Relaxed surfaces of LaTiTaO6 (P312)

Miller indices refer to the conventional cell with roughly a = 5.3 Å, c = 5.2 Å. A slab's termination, or an adsorbate's site, needn't be the most stable one. Unless it was free, the lattice is the bulk crystal's, which may come from another functional.

A (10-11) slab (4 La, 24 O, 4 Ta and 4 Ti atoms), relaxed in r2SCAN with the first 14 atoms held:
36
Lattice="5.2163 0 0 2.6082 6.8634 0 0 0 28.1357" pbc="T T F"
Ti 2.608 4.844 11.806
O 1.644 3.157 12.078
La 2.608 0.917 12.372
O 6.203 5.548 12.657
Ta 5.216 3.853 12.939
O 4.559 2.032 13.365
O 3.572 4.799 13.514
O 1.621 0.933 14.622
O 5.874 3.674 14.801
Ti 5.216 1.87 15.207
O 4.253 0.183 15.479
La 2.608 4.806 15.773
O 3.595 2.575 16.057
Ta 2.608 0.879 16.34
O 6.804 6.813 7.906
O 3.39 2.657 8.033
Ti 2.841 1.09 8.617
O 4.345 6.004 8.65
La 5.154 3.734 9.073
O 1.048 1.581 9.188
Ta 2.741 6.662 9.386
O 1.98 4.921 9.974
O 3.712 0.951 10.217
O 4.236 3.845 11.245
O 3.333 6.568 11.367
O 0.968 1.881 16.918
O 4.496 6 16.887
O 6.738 4.759 17.977
O 3.212 0.838 18.254
Ti 5.047 6.009 18.843
La 5.277 2.022 19.042
O 4.203 4.189 19.112
Ta 2.373 4.731 19.601
O 3.462 6.586 19.552
O 1.794 3.108 20.25
O 6.198 5.877 20.29

A (11-22) slab (6 La, 36 O, 6 Ta and 6 Ti atoms), relaxed in r2SCAN:
54
Lattice="7.3422 0 0 0 9.035 0 0 0 25.4416" pbc="T T F"
O 6.348 0.09 7.625
O 1.226 6.268 8.035
O 5.932 2.664 8.098
O 5.658 6.671 8.118
O 1.435 2.884 8.204
Ti 0.082 7.56 8.332
La 3.978 8.822 8.278
O 1.44 9.03 8.333
Ta 0.184 1.545 8.413
O 4.182 4.493 9.575
La 1.72 4.691 9.7
O 4.042 1.548 9.785
Ti 5.371 3.01 9.783
Ta 5.41 6.016 9.9
O 3.841 7.288 9.921
O 7.006 7.327 10.14
O 7.018 1.611 10.19
O 6.635 4.51 10.152
O 2.348 8.998 11.523
O 2.158 2.843 11.665
Ta 3.592 1.485 11.775
O 5.061 2.79 11.767
O 2.122 6.191 11.762
O 5.059 6.238 11.854
Ti 3.569 7.521 11.913
La 7.246 8.956 12.002
O 4.834 8.994 12.087
La 5.446 4.438 13.439
O 0.515 4.476 13.354
Ti 1.781 3.004 13.529
O 0.291 1.72 13.588
O 3.227 1.674 13.679
Ta 1.758 6.003 13.666
O 0.289 7.307 13.675
O 3.192 7.36 13.776
O 3.002 4.48 13.919
O 5.686 2.81 15.302
O 5.674 6.129 15.251
O 6.057 9.027 15.289
Ta 7.282 1.499 15.542
O 1.509 2.771 15.52
La 3.63 0.174 15.742
O 1.307 6.066 15.657
Ti 7.321 7.527 15.659
O 1.167 9.01 15.867
Ta 5.165 6.063 17.029
Ti 5.267 3.042 17.11
O 3.91 4.513 17.108
La 1.372 4.305 17.163
O 3.915 7.401 17.237
O 7.034 2.154 17.323
O 6.76 7.181 17.344
O 4.124 1.75 17.407
O 6.344 4.608 17.816

A (2-1-12) slab (6 La, 36 O, 6 Ta and 6 Ti atoms), relaxed in r2SCAN with the first 24 atoms held:
54
Lattice="7.3422 0 0 0 9.035 0 0 0 27.2922" pbc="T T F"
O 5.388 1.683 11.259
O 5.372 7.339 11.275
O 5.154 4.531 11.491
O 0.265 0.013 12.13
O 0.048 2.821 12.346
O 0.031 6.2 12.362
Ta 5.454 3.012 12.728
La 1.783 4.517 12.728
Ti 5.454 6.023 12.728
O 3.519 2.821 13.111
O 3.535 6.2 13.094
O 3.301 0.013 13.326
O 5.755 4.531 13.966
O 5.521 1.683 14.198
O 5.537 7.339 14.181
La 7.272 0 14.564
Ti 3.601 1.506 14.564
Ta 3.601 7.529 14.564
O 1.682 1.683 14.93
O 1.666 7.339 14.946
O 1.448 4.531 15.162
O 3.902 0.013 15.801
O 3.684 2.821 16.017
O 3.668 6.2 16.033
O 1.571 4.558 7.971
O 3.694 2.738 8.601
O 3.786 6.112 8.667
Ti 2.126 5.952 9.121
Ta 1.971 3.11 9.157
La 5.476 4.394 9.176
O 7.312 2.789 9.369
O 7.239 6.107 9.451
O 6.888 9.031 9.709
O 2.35 4.507 10.386
O 1.933 7.426 10.371
O 1.919 1.6 10.472
Ti 7.315 1.421 10.846
Ta 7.281 7.488 10.775
La 3.637 0.009 10.989
La 5.419 4.527 16.303
Ti 1.74 5.938 16.446
Ta 1.774 2.971 16.517
O 7.137 6.117 16.821
O 7.123 2.909 16.921
O 6.705 9.025 16.907
O 2.168 4.514 17.583
O 1.816 1.59 17.841
O 1.744 7.307 17.923
Ta 7.085 7.628 18.135
La 3.58 8.911 18.116
Ti 6.93 1.435 18.171
O 5.27 1.594 18.625
O 5.362 7.256 18.691
O 0.143 0.04 19.322
